Relaxed structures: Fm-3m CaF2(110) on P-43m Cu3NbS4(110)

2 cells of CaF2(110) on 1 of Cu3NbS4(110), with [001] along [001]; the film is strained by +0.4% and +0.4% in the plane and −0.3% along its normal. The learned potential PET-MAD placed the film on the substrate, for up to three pairs of terminations. DFT then relaxed up to 6 Å on each side of the interface, with the rest of the substrate held and the rest of the film rigid, and the same atoms of each slab alone.

The interface (20 Ca, 15 Cu, 40 F, 5 Nb and 20 S atoms), relaxed in r2SCAN+rVV10:
100
Lattice="5.4478 0 0 0 7.7043 0 0 0 51.2" pbc="T T F"
S 4.175 4.192 6.513
Cu 2.966 5.982 6.952
Nb 2.737 3.847 8.335
S 1.358 2.036 8.402
Cu 0.012 3.936 8.437
S 1.399 5.806 8.509
Cu 2.665 1.929 10.305
S 4.035 3.815 10.255
S 4.059 0.001 10.372
Cu 2.767 5.737 10.361
Cu 0 0 12.255
Nb 2.724 0 12.255
S 1.389 1.887 12.255
S 1.389 5.817 12.255
S 4.059 0 14.142
Cu 2.724 1.926 14.181
S 4.059 3.852 14.219
Cu 2.724 5.778 14.181
S 1.389 1.965 16.107
Cu 0 3.852 16.107
Nb 2.724 3.852 16.107
S 1.389 5.74 16.107
Cu 2.724 1.926 18.033
S 4.059 3.852 17.994
Cu 2.724 5.778 18.033
S 4.059 0 18.071
Cu 0 0 19.959
Nb 2.724 0 19.959
S 1.389 1.887 19.959
S 1.389 5.817 19.959
S 4.06 0.024 21.847
Cu 2.706 1.953 21.854
S 4.034 3.887 21.91
Cu 2.728 5.806 21.935
S 1.329 2.005 23.717
Cu 0.03 3.919 23.73
Nb 2.733 3.804 23.829
S 1.492 5.801 23.931
S 4.134 3.791 25.63
Cu 2.952 5.706 25.648
F 3.928 6.542 27.122
F 1.977 1.546 27.41
Ca 0.746 3.36 27.506
F 1.475 5.469 27.51
Ca 0.522 7.505 27.529
F 4.812 1.65 27.646
F 4.749 3.825 29.193
Ca 3.315 1.627 29.293
Ca 3.244 5.585 29.277
F 2.044 3.56 29.353
F 4.678 7.392 29.438
F 1.923 7.464 29.367
F 1.918 1.685 31.248
F 4.655 1.742 31.195
Ca 0.565 3.639 31.23
F 1.912 5.542 31.22
F 4.625 5.523 31.264
Ca 0.567 7.467 31.275
Ca 3.287 1.697 33.146
F 1.929 3.622 33.146
F 4.644 3.623 33.145
Ca 3.287 5.549 33.146
F 1.929 7.474 33.146
F 4.644 7.475 33.145
F 1.921 1.697 35.058
F 4.652 1.696 35.058
Ca 0.563 3.623 35.058
F 1.921 5.549 35.058
F 4.652 5.548 35.058
Ca 0.563 7.475 35.058
Ca 3.287 1.697 36.97
F 1.929 3.622 36.97
F 4.644 3.623 36.97
Ca 3.287 5.549 36.97
F 1.929 7.474 36.97
F 4.644 7.475 36.97
F 1.921 1.697 38.882
F 4.652 1.696 38.882
Ca 0.563 3.623 38.882
F 1.921 5.549 38.882
F 4.652 5.548 38.882
Ca 0.563 7.475 38.882
Ca 3.288 1.697 40.767
F 1.927 3.621 40.805
F 4.649 3.621 40.805
Ca 3.288 5.549 40.767
F 1.927 7.473 40.805
F 4.649 7.473 40.805
F 1.912 1.694 42.681
F 4.657 1.694 42.68
F 1.912 5.546 42.681
F 4.657 5.546 42.68
Ca 0.562 3.62 42.786
Ca 0.562 7.472 42.786
Ca 3.286 1.693 44.447
Ca 3.286 5.545 44.447
F 2 3.619 44.634
F 4.574 3.62 44.63
F 2 7.471 44.634
F 4.574 7.472 44.63

The strained slab of Fm-3m CaF2(110) alone (20 Ca and 40 F atoms), relaxed in r2SCAN+rVV10:
60
Lattice="5.4478 0 0 0 7.7043 0 0 0 30.72" pbc="T T F"
F 1.833 1.695 6.76
F 4.696 1.695 6.76
F 1.833 5.547 6.761
F 4.696 5.547 6.76
Ca 0.541 3.621 6.925
Ca 0.54 7.473 6.925
Ca 3.264 1.695 8.598
Ca 3.265 5.548 8.599
F 1.912 3.621 8.699
F 4.617 3.622 8.698
F 1.912 7.474 8.698
F 4.617 7.473 8.698
F 1.9 1.696 10.577
F 4.628 1.696 10.576
Ca 0.541 3.623 10.61
F 1.901 5.548 10.577
F 4.628 5.548 10.577
Ca 0.54 7.475 10.61
Ca 3.264 1.697 12.493
F 1.906 3.622 12.493
F 4.622 3.624 12.492
Ca 3.264 5.549 12.493
F 1.906 7.474 12.493
F 4.622 7.476 12.492
F 1.898 1.697 14.404
F 4.63 1.696 14.405
Ca 0.54 3.623 14.405
F 1.898 5.55 14.404
F 4.63 5.548 14.405
Ca 0.54 7.475 14.405
Ca 3.264 1.697 16.317
F 1.906 3.622 16.317
F 4.622 3.624 16.317
Ca 3.264 5.549 16.317
F 1.906 7.474 16.317
F 4.622 7.476 16.317
F 1.898 1.697 18.229
F 4.63 1.696 18.229
Ca 0.54 3.623 18.229
F 1.898 5.55 18.229
F 4.63 5.548 18.229
Ca 0.54 7.475 18.229
Ca 3.265 1.697 20.114
Ca 3.265 5.55 20.114
F 1.905 3.622 20.152
F 4.627 3.622 20.152
F 1.905 7.474 20.152
F 4.627 7.474 20.152
F 1.889 1.694 22.028
F 4.635 1.695 22.027
F 1.889 5.547 22.028
F 4.635 5.547 22.027
Ca 0.54 3.62 22.132
Ca 0.54 7.473 22.132
Ca 3.263 1.693 23.794
Ca 3.263 5.546 23.794
F 1.977 3.619 23.98
F 4.551 3.62 23.977
F 1.977 7.471 23.98
F 4.551 7.473 23.977
